Relaxed structures: amorphous SiO2/HfO2 with an oxide layer of 75% W and 25% Mg

Each slab has the added oxide between SiO2 below and HfO2 above. Learned potentials melted, quenched and relaxed it. DFT then relaxed only its middle, for up to 12 steps.

A slab (Hf24Mg2O116Si24W6), relaxed in r2SCAN:
172
Lattice="10.5 0 0 0 10.5 0 0 0 30" pbc="T T F"
O 3.696 0.195 5.234
O 1.957 2.213 5.271
O 0.95 10.071 5.32
O 6.264 9.827 5.434
O 7.103 7.134 5.607
O 8.821 9.131 5.617
Si 2.177 0.62 5.694
O 6.562 4.452 5.702
O 9.173 5.46 5.697
O 1.336 4.87 5.788
O 0.394 7.495 5.948
O 3.919 3.954 6.046
Si 5.102 0.3 6.09
Si 2.313 3.588 6.138
Si 7.601 5.665 6.144
Si 7.304 8.705 6.062
Si 10.387 9.056 6.104
O 5.554 1.892 6.21
Si 0.138 5.901 6.298
Si 5.445 3.518 6.504
O 2.238 0.575 7.302
O 10.259 9.547 7.647
O 4.855 10.169 7.574
O 2.057 3.175 7.685
O 6.982 8.707 7.675
O 7.612 5.646 7.766
O 0.058 5.784 7.913
O 5.776 3.847 8.094
Si 1.889 1.726 8.37
Si 5.565 8.991 8.44
O 4.657 7.613 8.479
O 0.335 1.472 8.766
Si 6.919 4.729 8.898
O 2.589 6.046 8.978
Si 10.296 10.442 8.976
Si 0.981 5.827 9.233
O 7.933 3.814 9.735
Si 3.679 7.012 9.716
O 8.905 0.139 9.832
O 2.739 1.746 9.773
O 6.425 5.944 9.763
O 0.906 9.745 9.877
O 0.406 7.112 10.033
O 5.858 9.325 9.997
O 0.777 4.514 10.131
O 2.764 8.163 10.467
Si 1.143 8.382 10.669
O 4.426 6.275 11.016
Si 6.041 6.011 11.3
Si 8.517 0.57 11.375
Si 2.583 1.781 11.393
Si 8.013 3.649 11.356
O 7.826 2.036 11.543
Si 6.286 8.943 11.514
Si 0.57 4.189 11.712
O 2.56 0.158 11.829
O 6.696 7.404 11.835
O 1.354 2.742 11.885
O 9.462 4.05 11.943
O 6.806 4.673 11.928
O 7.426 9.987 11.932
O 0.398 8.588 12.105
O 3.896 2.357 12.199
O 9.867 0.445 12.275
O 4.886 9.081 12.377
O 1.144 5.445 12.572
O 2.583 7.654 13.073
W 3.253 9.441 13.123
Si 10.465 9.732 13.183
Si 1.612 6.454 13.809
O 3.979 0.451 13.904
O 5.076 3.997 13.969
O 1.408 10.027 13.977
W 4.329 2.381 14.069
O 8.608 2.079 14.305
O 9.386 9.415 14.305
O 4.843 6.384 14.589
O 0.546 7.193 14.714
O 6.919 8.772 14.71
O 2.407 5.39 14.812
O 2.872 2.762 14.946
O 0.097 3.776 14.86
O 3.428 8.906 14.991
O 5.79 1.832 15.129
O 7.164 4.028 15.528
Si 8.249 9.318 15.451
W 5.681 5.108 15.644
Hf 5.349 8.113 15.62
W 7.655 2.097 15.693
W 1.375 4.205 15.885
W 1.944 9.979 15.982
O 7.81 0.269 16.071
O 0.469 0.517 16.225
O 6.375 6.521 16.515
Mg 0.022 7.298 16.654
O 8.769 8.421 16.697
O 3.098 0.427 16.78
O 4.669 4.316 16.838
O 0.682 5.411 17.028
O 8.691 2.555 17.148
O 1.514 8.658 17.087
O 1.502 2.912 17.192
O 5.217 9.111 17.224
Hf 0.166 1.308 18.109
O 9.406 0.005 18.671
O 6.462 2.383 18.776
O 10.241 7.689 18.78
Hf 8.447 8.78 18.848
O 3.33 2.595 18.915
O 6.723 4.882 18.872
O 3.265 5.162 18.876
O 6.744 7.583 18.89
O 10.272 3.078 19.051
Hf 8.253 3.529 19.133
O 3.319 8.045 19.077
Hf 1.687 3.862 19.208
Hf 4.928 3.915 19.163
Mg 1.503 8.87 19.16
Hf 5.168 8.942 19.205
O 1.586 0.401 19.273
O 7.002 10.029 19.602
O 4.627 0.117 20.186
O 8.723 5.278 20.234
Hf 3.046 1.341 20.418
Hf 6.474 1.26 20.444
O 1.328 5.438 20.387
Hf 6.788 6.308 20.421
Hf 3.233 6.562 20.413
Hf 10.234 6.624 20.519
O 4.984 5.312 20.649
O 8.103 2.517 20.799
O 8.496 7.87 20.815
O 4.909 2.608 20.902
O 1.706 2.795 20.902
O 5.067 7.776 20.919
O 1.437 7.913 20.922
O 3.189 1.415 22.559
O 6.694 1.415 22.559
O 10.192 1.415 22.56
O 3.197 6.666 22.559
O 6.698 6.665 22.556
O 10.194 6.664 22.558
O 3.197 3.943 22.759
O 6.699 3.944 22.756
O 10.197 3.943 22.757
O 3.196 9.194 22.753
O 6.695 9.193 22.751
O 10.197 9.193 22.753
Hf 1.446 2.831 23.045
Hf 4.949 2.833 23.044
Hf 8.447 2.831 23.045
Hf 1.447 8.082 23.041
Hf 4.946 8.082 23.039
Hf 8.446 8.081 23.038
Hf 3.195 0.169 24.144
Hf 6.695 0.166 24.143
Hf 10.194 0.167 24.144
Hf 3.198 5.417 24.146
Hf 6.699 5.42 24.143
Hf 10.197 5.417 24.145
O 1.444 1.463 24.518
O 4.943 1.464 24.515
O 8.444 1.464 24.52
O 1.447 6.712 24.514
O 4.949 6.713 24.513
O 8.446 6.716 24.516
O 1.446 4.271 24.573
O 4.95 4.273 24.57
O 8.447 4.274 24.57
O 1.445 9.522 24.566
O 4.946 9.521 24.567
O 8.444 9.523 24.563

A slab (Hf24Mg2O116Si24W6), relaxed in r2SCAN:
172
Lattice="10.5 0 0 0 10.5 0 0 0 30" pbc="T T F"
O 8.274 3.358 5.288
O 6.327 1.685 5.369
O 5.627 4.313 5.603
O 10.084 5.055 5.697
O 4.597 10.316 5.729
O 1.891 0.118 5.828
Si 6.782 3.162 5.86
O 0.167 2.249 6.002
Si 9.652 3.538 6.144
O 9.786 10.264 6.129
O 1.067 7.062 6.15
O 9.02 7.674 6.169
O 7.184 9.766 6.232
Si 5.993 0.391 6.297
O 3.303 5.57 6.444
O 3.271 8.268 6.369
Si 3.222 9.884 6.45
Si 0.534 0.724 6.532
Si 10.114 6.482 6.508
Si 8.67 9.215 6.66
Si 4.653 4.762 6.869
Si 2.508 6.942 6.862
O 6.888 3.154 7.488
O 4.352 3.371 7.706
O 9.363 3.619 7.727
O 5.704 0.952 7.821
O 5.41 5.811 7.835
O 3.261 10.345 8.002
O 9.987 6.098 8.1
O 0.81 0.624 8.161
Si 5.638 2.513 8.294
O 8.748 9.251 8.281
O 2.224 7.022 8.454
Si 9.175 4.836 8.766
O 6.569 7.898 8.779
O 7.698 5.417 9.03
Si 6.348 6.304 9.035
Si 2.168 0.381 9.051
Si 7.578 9.021 9.387
Si 2.487 7.906 9.842
O 1.798 9.394 9.787
O 5.599 2.833 9.876
O 6.838 10.383 9.936
O 2.73 1.506 9.987
O 9.665 1.397 10.157
O 9.773 4.316 10.155
O 3.966 8.342 10.493
O 5.942 6.117 10.641
O 8.144 8.471 10.771
O 2.105 6.735 10.936
O 10.171 7.245 11.247
Si 5.241 2.782 11.464
Si 6.721 0.113 11.551
Si 2.74 1.393 11.617
Si 9.503 4.356 11.744
O 10.356 9.789 11.733
W 9.869 1.117 11.806
Si 9.354 8.503 11.848
Si 4.227 9.077 11.924
O 5.919 1.436 11.97
O 3.696 2.651 11.963
O 8.155 5.224 12.017
Si 6.556 5.498 12.034
Si 0.877 6.505 11.954
O 1.228 1.575 12.08
O 3.373 10.46 12.067
O 5.807 9.388 12.163
O 8.146 0.4 12.25
O 5.78 4.075 12.253
O 9.347 2.884 12.389
O 0.362 5.026 12.359
O 3.82 8.105 13.19
O 1.306 7.243 13.348
O 8.816 8.322 13.299
O 6.244 6.274 13.448
O 10.314 0.772 14.013
Si 2.775 7.182 13.974
Mg 7.41 7.685 14.279
O 3.172 5.659 14.373
Mg 5.067 5.281 14.746
O 2.631 7.63 15.568
W 0.212 0.66 15.674
O 5.935 3.711 15.665
O 0.895 4.86 15.727
O 6.977 9.274 15.675
O 8.652 7.33 15.823
O 2.051 0.222 15.883
O 8.642 3.943 16.258
O 5.579 7.146 16.306
O 0.587 2.304 16.378
O 0.233 9.261 16.384
O 9.071 0.528 16.466
W 2.2 5.747 16.486
O 4.044 5.305 16.685
Hf 9.447 5.864 16.848
O 4.25 9.691 16.787
Hf 2.183 9.06 16.941
W 7.03 3.693 17.032
W 5.78 8.825 16.95
Hf 8.804 9.079 17.043
O 0.925 6.859 17.22
O 7.277 5.508 17.594
O 7.004 2.142 17.975
O 2.185 4.555 18.076
O 3.151 7.36 18.104
O 7.019 9.738 18.119
Hf 0.785 2.989 18.184
Hf 5.223 5.991 18.187
O 9.172 7.394 18.205
O 10.076 4.633 18.405
O 5.647 4.038 18.613
O 5.703 7.932 18.724
O 2.35 9.507 18.977
O 9.629 9.693 19.022
O 2.39 2.174 19.171
O 9.761 2.201 19.216
Hf 6.095 2.374 19.892
O 4.05 5.992 19.938
W 2.714 7.574 19.884
O 4.827 0.642 19.968
O 1.653 6.124 20.1
Hf 9.564 7.779 20.082
Hf 6.186 9.588 20.109
Hf 2.769 4.3 20.154
Hf 2.655 0.527 20.305
Hf 9.462 0.607 20.343
O 7.386 0.734 20.349
Hf 9.434 4.259 20.286
O 8.772 6.042 20.343
O 7.74 3.287 20.732
O 0.888 3.678 20.709
O 1.034 8.323 20.715
O 4.135 8.519 20.718
O 4.363 3.197 20.77
O 7.864 8.595 20.77
O 0.856 0.755 20.919
O 2.616 4.618 22.378
O 6.117 4.622 22.379
O 9.608 4.622 22.38
O 2.616 9.867 22.373
O 6.117 9.87 22.375
O 9.607 9.871 22.374
O 2.619 2.092 22.569
O 6.121 2.094 22.574
O 9.618 2.095 22.572
O 2.618 7.341 22.571
O 6.119 7.343 22.575
O 9.617 7.344 22.572
Hf 0.869 3.207 22.86
Hf 4.369 3.207 22.86
Hf 7.868 3.212 22.863
Hf 0.869 8.455 22.856
Hf 4.37 8.456 22.857
Hf 7.868 8.461 22.86
Hf 2.619 0.62 23.956
Hf 6.119 0.621 23.96
Hf 9.617 0.622 23.959
Hf 2.619 5.87 23.961
Hf 6.119 5.871 23.964
Hf 9.617 5.872 23.963
O 0.867 4.576 24.331
O 4.369 4.576 24.334
O 7.866 4.578 24.342
O 0.866 9.826 24.326
O 4.368 9.825 24.328
O 7.867 9.827 24.336
O 0.87 1.767 24.385
O 4.368 1.766 24.386
O 7.87 1.769 24.387
O 0.869 7.018 24.386
O 4.368 7.018 24.388
O 7.87 7.02 24.389

A slab (Hf24Mg2O116Si24W6), relaxed in r2SCAN:
172
Lattice="10.5 0 0 0 10.5 0 0 0 31" pbc="T T F"
O 10.432 10.447 5.461
O 2.629 0.649 5.561
O 0.204 5.222 5.559
O 7.85 9.579 5.584
O 0.784 2.546 5.739
O 2.8 4.302 5.678
O 8.093 5.905 5.75
O 5.471 4.987 5.79
O 6.049 7.687 5.943
O 9.876 7.841 5.912
Si 1.084 0.961 6.042
O 5.212 10.276 5.957
Si 1.238 4.073 6.14
Si 9.383 9.387 6.154
O 4.524 2.376 6.274
Si 6.55 6.152 6.257
Si 9.622 6.257 6.259
Si 6.425 9.243 6.342
Si 4.026 0.804 6.43
Si 4.257 4.004 6.373
O 1.032 0.646 7.63
O 1.184 4.244 7.752
O 9.28 9.691 7.759
O 4.113 4.438 7.931
O 6.723 6.075 7.851
O 9.85 6.064 7.878
O 6.734 9.429 7.944
O 3.598 0.367 7.963
Si 8.024 10.09 8.707
Si 2.177 0.593 8.752
O 7.815 1.216 8.798
Si 0.467 5.274 8.772
O 5.628 2.714 9.077
Si 4.696 4.006 9.364
Si 6.639 6.217 9.477
O 2.143 1.935 9.61
O 1.553 6.15 9.55
O 10.114 4.282 9.697
Si 6.904 2.077 9.837
O 1.993 9.896 9.839
O 5.601 5.129 10.024
O 5.995 7.602 10.026
O 8.046 5.834 10.21
O 8.124 9.52 10.21
O 7.834 3.199 10.531
O 3.568 3.811 10.502
Si 8.823 4.47 10.645
O 6.231 1.123 10.941
Si 2.722 2.531 10.986
Si 1.985 6.652 11.033
O 3.531 7.119 11.005
Si 4.928 7.952 11.205
Si 1.255 9.546 11.229
O 4.632 9.554 11.181
O 1.065 7.948 11.337
O 10.33 10.29 11.274
Si 8.846 9.73 11.64
O 3.721 1.493 11.749
Si 5.018 0.5 11.798
O 1.464 2.978 11.884
O 9.577 4.513 12.076
O 1.565 5.542 12.139
Si 0.631 4.249 12.492
O 8.926 8.357 12.485
O 2.043 9.901 12.636
O 8.153 0.295 12.667
O 5.552 7.615 12.656
O 5.592 0.367 13.323
Si 7.111 0.375 13.936
O 0.47 3.869 14.039
O 4.63 5.527 13.975
Si 4.816 7.082 14.018
O 3.313 7.854 13.964
W 1.874 8.935 14.258
Hf 9.318 8.643 14.388
O 0.637 7.619 14.529
O 0.106 10.057 14.488
O 7.347 1.684 14.837
O 7.787 4.318 14.77
O 7.479 9.556 14.85
Mg 3.891 4.244 15.042
O 5.525 7.697 15.329
O 2.179 4.827 15.659
O 2.371 9.771 15.691
O 9.861 1.993 15.767
O 1.876 2.132 15.824
W 8.296 3.056 15.811
W 0.895 3.634 15.85
Mg 0.685 0.547 16.235
O 8.803 7.957 16.282
O 9.741 4.289 16.453
O 4.77 3.998 16.74
Hf 6.753 8.399 16.685
O 0.954 6.553 17.257
O 7.371 3.069 17.361
O 6.208 10.109 17.37
O 3.538 6.402 17.528
O 0.24 9.43 17.512
O 6.251 6.358 17.611
W 10.15 7.642 17.69
O 1.363 3.708 17.93
W 4.802 5.257 17.95
O 8.923 6.619 18.411
O 0.949 1.091 18.564
O 7.248 8.374 18.904
O 8.353 1.121 19.23
O 3.196 1.769 19.194
Hf 1.982 6.322 19.168
W 1.543 2.637 19.348
O 3.419 4.742 19.311
O 2.866 8.283 19.303
Hf 6.736 10.305 19.301
Hf 7.331 2.917 19.401
O 0.404 7.834 19.429
Hf 1.325 9.696 19.45
O 5.883 4.579 19.504
O 8.386 4.631 19.49
Hf 7.261 6.424 19.612
O 5.8 1.689 19.681
O 0.623 5.203 20.071
O 10.377 2.665 20.274
O 5.292 6.83 20.339
O 5.054 9.958 20.396
O 10.474 10.083 20.73
Hf 4.164 1.359 20.884
Hf 4.056 8.344 20.964
Hf 9.25 1.04 21.093
Hf 9.527 4.55 21.1
Hf 4.408 4.974 21.119
O 2.189 2.868 21.154
O 2.824 6.488 21.183
O 2.601 10.102 21.19
O 7.671 10.277 21.293
O 8.185 2.834 21.354
O 8.172 6.314 21.426
O 4.639 3.114 21.61
O 5.658 8.409 22.601
O 5.715 5.264 22.732
O 0.526 1.235 22.833
O 0.555 4.8 22.757
O 3.124 8.289 22.914
O 5.936 1.323 22.971
O 3.202 4.827 22.973
O 0.727 8.203 22.951
O 3.141 1.171 23.059
Hf 2.301 3.035 23.201
Hf 2.095 6.489 23.22
Hf 7.128 9.984 23.207
O 8.396 4.527 23.263
Hf 2.013 9.985 23.284
Hf 7.337 6.354 23.39
O 8.372 8.379 23.434
O 8.447 0.895 23.859
Hf 7.249 2.833 24.349
Hf 4.611 8.262 24.328
Hf 9.975 4.713 24.447
Hf 4.731 4.963 24.482
Hf 10.034 8.055 24.485
Hf 4.663 1.076 24.581
Hf 10.208 1.376 24.58
O 0.972 3.039 24.727
O 3.888 3.04 24.651
O 0.781 6.465 24.789
O 3.468 6.58 24.818
O 5.96 6.792 24.765
O 5.907 9.799 24.777
O 8.841 6.405 24.908
O 0.38 9.95 24.933
O 3.357 9.922 24.89
O 9.059 2.985 25.289
O 6.42 4.318 25.269
O 6.189 1.766 25.589

A slab (Hf24Mg2O116Si24W6), relaxed in r2SCAN:
172
Lattice="10.5 0 0 0 10.5 0 0 0 30" pbc="T T F"
O 8.019 7.15 5.175
O 6.321 9.27 5.281
O 5.318 6.712 5.427
O 8.17 0.663 5.631
O 4.869 4.063 5.568
O 5.598 1.404 5.803
O 0.346 6.641 5.823
Si 6.573 7.713 5.753
O 3.066 2.214 5.981
Si 6.651 0.181 6.067
O 2.818 5.676 6.074
O 0.367 1.914 6.219
Si 4.449 5.534 6.168
Si 9.285 6.987 6.214
Si 4.62 2.615 6.3
O 8.524 3.012 6.4
Si 9.27 1.555 6.496
O 1.88 10.378 6.546
Si 1.857 1.486 6.778
Si 1.638 6.504 6.824
O 9.398 8.479 6.866
O 8.886 5.684 7.096
O 2.342 7.92 7.144
O 6.735 7.722 7.373
Si 8.494 4.187 7.513
O 6.513 10.289 7.666
O 9.37 0.597 7.819
O 4.791 5.529 7.763
Si 1.972 9.331 7.779
O 4.869 2.918 7.902
Si 9.541 9.507 8.122
O 7.057 4.287 8.213
O 1.124 5.967 8.291
O 2.27 1.735 8.366
O 9.59 3.572 8.54
Si 6.81 8.898 8.483
Si 5.484 4.293 8.557
O 0.569 9.319 8.616
O 3.149 9.835 8.771
O 8.333 9.028 9.093
Si 2.792 0.737 9.519
Si 0.687 5.962 9.822
O 5.83 8.766 9.761
O 9.61 5.659 10.025
Si 9.732 4.007 10.125
O 5.356 4.329 10.139
O 4.128 1.192 10.315
O 1.076 4.367 10.402
O 1.554 0.666 10.55
O 1.313 7.026 10.774
O 3.515 8.349 11.007
Si 5.118 8.251 11.118
O 9.136 3.219 11.305
O 5.582 6.716 11.305
Si 4.981 5.24 11.418
O 3.357 5.324 11.351
Si 2.182 4.283 11.711
O 2.835 2.852 11.808
Si 2.181 7.92 11.836
Si 3.857 1.603 11.86
Si 1.454 0.235 12.126
O 1.199 9.143 12.154
O 5.511 9.063 12.496
O 3.06 0.418 12.62
O 5.205 1.976 12.622
O 5.583 4.55 12.731
O 0.404 1.025 12.971
O 1.438 4.662 13.035
O 2.546 7.191 13.192
Mg 8.903 3.328 13.257
Si 5.714 3.192 13.592
O 9.467 5.135 13.705
O 7.183 2.87 14.105
O 6.839 0.255 14.19
Si 0.43 5.096 14.244
W 5.308 9.531 14.308
O 3.643 8.81 14.717
Mg 0.454 1.019 14.87
O 2.247 1.744 14.886
O 9.237 1.911 14.943
O 4.771 3.272 14.905
O 4.121 5.912 14.922
O 1.197 6.256 15.125
W 2.913 7.063 15.143
O 6.192 8.437 15.237
O 4.662 0.573 15.286
O 0.518 3.802 15.268
W 7.714 1.187 15.507
W 3.659 2.069 15.816
O 0.482 9.977 16.067
O 8.391 10.228 16.3
O 2.828 3.78 16.562
O 9.667 7.638 16.816
O 6.924 1.897 16.956
W 1.044 3.714 17.045
O 3.062 7.309 16.964
O 0.197 2.137 17.245
W 9.943 9.284 17.315
O 3.384 1.418 17.426
O 0.15 5.071 17.712
O 0.761 8.732 18.521
O 9.301 0.091 18.733
O 1.741 3.24 18.901
O 5.313 8.258 18.922
O 5.085 3.037 18.992
O 5.222 5.756 18.977
Hf 3.619 7.01 18.981
O 8.545 8.229 18.955
O 5.152 0.533 19.129
O 8.64 2.73 19.13
O 8.508 5.691 19.112
Hf 6.747 1.913 19.211
O 1.74 6.191 19.234
Hf 10.257 6.849 19.155
O 1.68 0.647 19.26
Hf 10.473 1.802 19.365
Hf 3.444 1.769 19.469
Hf 6.9 7.033 19.461
O 3.23 8.539 20.271
Hf 5.114 4.417 20.546
Hf 1.523 9.606 20.534
Hf 5.144 9.604 20.486
Hf 8.685 9.584 20.544
Hf 8.655 4.27 20.558
Hf 1.705 4.571 20.561
O 7.083 0.531 20.784
O 0.005 3.274 20.764
O 3.352 3.279 20.847
O 6.84 3.26 20.762
O 10.391 8.375 20.765
O 10.359 5.738 20.929
O 6.907 8.476 20.886
O 10.314 0.502 21.022
O 3.503 5.82 20.952
O 6.844 5.767 21.044
O 3.464 0.448 21.053
O 1.66 4.617 22.661
O 5.155 4.618 22.664
O 8.665 4.62 22.663
O 1.655 9.868 22.656
O 5.165 9.869 22.657
O 8.66 9.87 22.656
O 1.664 1.896 22.844
O 5.158 1.897 22.849
O 8.661 1.896 22.85
O 1.661 7.142 22.854
O 5.16 7.144 22.852
O 8.658 7.145 22.852
Hf 3.41 0.778 23.135
Hf 6.91 0.779 23.138
Hf 10.412 0.777 23.136
Hf 3.41 6.025 23.146
Hf 6.909 6.028 23.143
Hf 10.409 6.026 23.146
Hf 1.662 3.36 24.242
Hf 5.159 3.361 24.244
Hf 8.663 3.361 24.243
Hf 1.66 8.612 24.241
Hf 5.161 8.613 24.24
Hf 8.66 8.616 24.241
O 3.406 4.652 24.62
O 6.91 4.655 24.614
O 10.415 4.654 24.62
O 3.408 9.902 24.603
O 6.912 9.908 24.612
O 10.409 9.906 24.611
O 3.41 2.208 24.669
O 6.91 2.214 24.666
O 10.414 2.212 24.663
O 3.412 7.462 24.672
O 6.909 7.465 24.669
O 10.408 7.464 24.669

A slab (Hf24Mg2O116Si24W6), relaxed in r2SCAN:
172
Lattice="10.5 0 0 0 10.5 0 0 0 30" pbc="T T F"
O 5.676 0.878 5.088
O 5.989 3.707 5.221
O 4.788 8.552 5.304
O 7.83 5.786 5.496
O 5.156 6.067 5.851
O -0.001 6.681 5.943
Si 5.198 10.013 5.907
Si 5.959 2.256 5.971
Si 6.423 5.077 5.997
O 2.629 6.923 5.983
Si 4.192 7.309 6.21
O 8.448 8.192 6.344
O 2.158 2.069 6.365
O 1.403 4.589 6.36
Si 8.938 6.659 6.351
O 8.978 0.225 6.579
O 7.445 2.252 6.594
O 3.774 10.405 6.577
Si 1.363 6.176 6.683
O 10.113 2.678 6.886
O 6.44 9.789 6.929
Si 1.163 3.161 7.047
O 4.737 2.256 7.071
Si 8.029 9.513 7.137
Si 3.377 1.341 7.161
Si 8.837 1.728 7.191
O 6.666 4.734 7.591
O 4.245 7.67 7.808
O 8.926 6.031 7.861
O 1.363 6.406 8.311
O 6.693 7.176 8.432
Si 7.486 5.762 8.545
O 1.645 3.34 8.602
O 2.813 1.052 8.658
O 8.263 9.516 8.747
O 8.643 1.626 8.799
Si 5.213 7.354 9.048
Si 8.231 0.342 9.689
O 4.78 6.023 9.84
Si 1.118 6.77 9.823
O 0.502 8.269 9.818
O 7.87 5.221 10.046
Si 2.456 1.066 10.248
O 5.355 8.539 10.153
O 6.789 0.605 10.435
O 0.019 5.767 10.373
O 9.468 0.017 10.671
O 3.977 0.934 10.845
O 2.431 6.614 10.829
O 1.575 10.281 10.832
Si 0.168 9.448 10.869
O 1.65 2.287 11.02
Si 9.207 5.136 10.993
Si 3.921 6.105 11.207
Si 5.47 0.74 11.394
O 9.639 3.612 11.357
Si 5.717 8.408 11.738
O 4.099 4.606 11.828
Si 0.463 2.847 11.962
O 7.286 8.082 12.057
O 10.036 8.573 12.147
O 4.675 7.206 12.229
O 5.68 2.12 12.266
O 8.925 6.075 12.323
O 5.444 9.893 12.342
Si 8.764 7.667 12.626
O 10.271 1.56 12.757
O 1.084 3.831 13.113
W 4.904 3.548 13.175
O 6.316 4.139 13.922
O 3.961 5.162 14.247
Si 9.974 1.39 14.307
O 3.901 2.661 14.339
O 8.778 7.884 14.261
O 1.643 6.347 14.724
O 8.505 0.733 14.786
O 0.618 0.378 14.919
Hf 0.506 4.431 14.905
O 9.956 2.789 15.081
W 3.374 6.537 15.154
O 3.578 8.433 15.193
O 9.495 5.672 15.295
O 5.56 6.381 15.84
O 6.035 1.557 15.998
W 9.363 7.344 15.972
O 3.599 0.49 16.073
Mg 4.182 2.368 16.231
O 9.646 9.256 16.297
W 7.568 0.862 16.394
Si 0.39 10.278 16.396
O 1.17 4.105 16.775
W 3.4 9.451 16.764
O 3.208 6.226 16.88
O 7.492 4.667 17.048
O 7.92 7.252 17.011
O 1.512 9.194 16.951
O 4.77 4.025 17.192
O 0.215 7.041 17.183
W 5.958 5.415 17.259
O 7.291 9.868 17.297
O 0.375 0.975 17.461
O 8.331 1.947 17.571
O 4.859 8.831 17.604
Mg 1.591 5.725 17.849
O 3.048 2.196 17.951
Hf 1.095 2.653 18.304
O 5.874 6.745 18.716
Hf 7.765 8.284 18.798
O 5.926 1.816 18.919
O 2.882 9.748 18.89
O 2.515 4.416 19.119
O 9.514 8.973 19.12
Hf 4.292 3.14 19.243
O 9.711 3.754 19.196
O 6.146 4.292 19.246
O 2.705 7.207 19.242
Hf 0.912 8.452 19.189
Hf 7.759 2.907 19.343
Hf 4.42 8.305 19.577
O 0.46 6.579 19.8
O 6.428 9.293 19.878
O 1.332 1.794 20.084
O 8.018 6.729 20.206
Hf 5.956 0.635 20.597
Hf 9.702 5.242 20.591
Hf 2.521 0.401 20.658
O 7.721 1.516 20.694
O 4.157 1.661 20.677
Hf 2.656 5.638 20.676
Hf 6.247 5.719 20.657
O 4.303 4.344 21.037
O 4.552 6.847 20.957
O 1.178 9.325 20.967
O 7.855 4.281 21.097
O 4.295 9.624 21.123
O 0.957 4.513 21.236
O 2.636 0.226 22.762
O 6.136 0.23 22.762
O 9.629 0.231 22.763
O 2.638 5.476 22.761
O 6.135 5.479 22.761
O 9.629 5.48 22.762
O 2.641 2.95 22.953
O 6.141 2.953 22.959
O 9.641 2.955 22.959
O 2.642 8.201 22.954
O 6.142 8.204 22.959
O 9.64 8.205 22.959
Hf 0.891 4.067 23.245
Hf 4.391 4.068 23.245
Hf 7.889 4.07 23.248
Hf 0.891 9.317 23.246
Hf 4.392 9.318 23.247
Hf 7.89 9.32 23.25
Hf 2.641 1.481 24.345
Hf 6.141 1.482 24.348
Hf 9.64 1.484 24.348
Hf 2.641 6.73 24.344
Hf 6.141 6.731 24.347
Hf 9.64 6.734 24.347
O 0.888 0.188 24.715
O 4.391 0.188 24.718
O 7.886 0.191 24.722
O 0.888 5.438 24.713
O 4.391 5.437 24.717
O 7.886 5.44 24.72
O 0.893 2.629 24.772
O 4.389 2.63 24.772
O 7.892 2.633 24.774
O 0.893 7.879 24.771
O 4.39 7.879 24.773
O 7.892 7.882 24.774
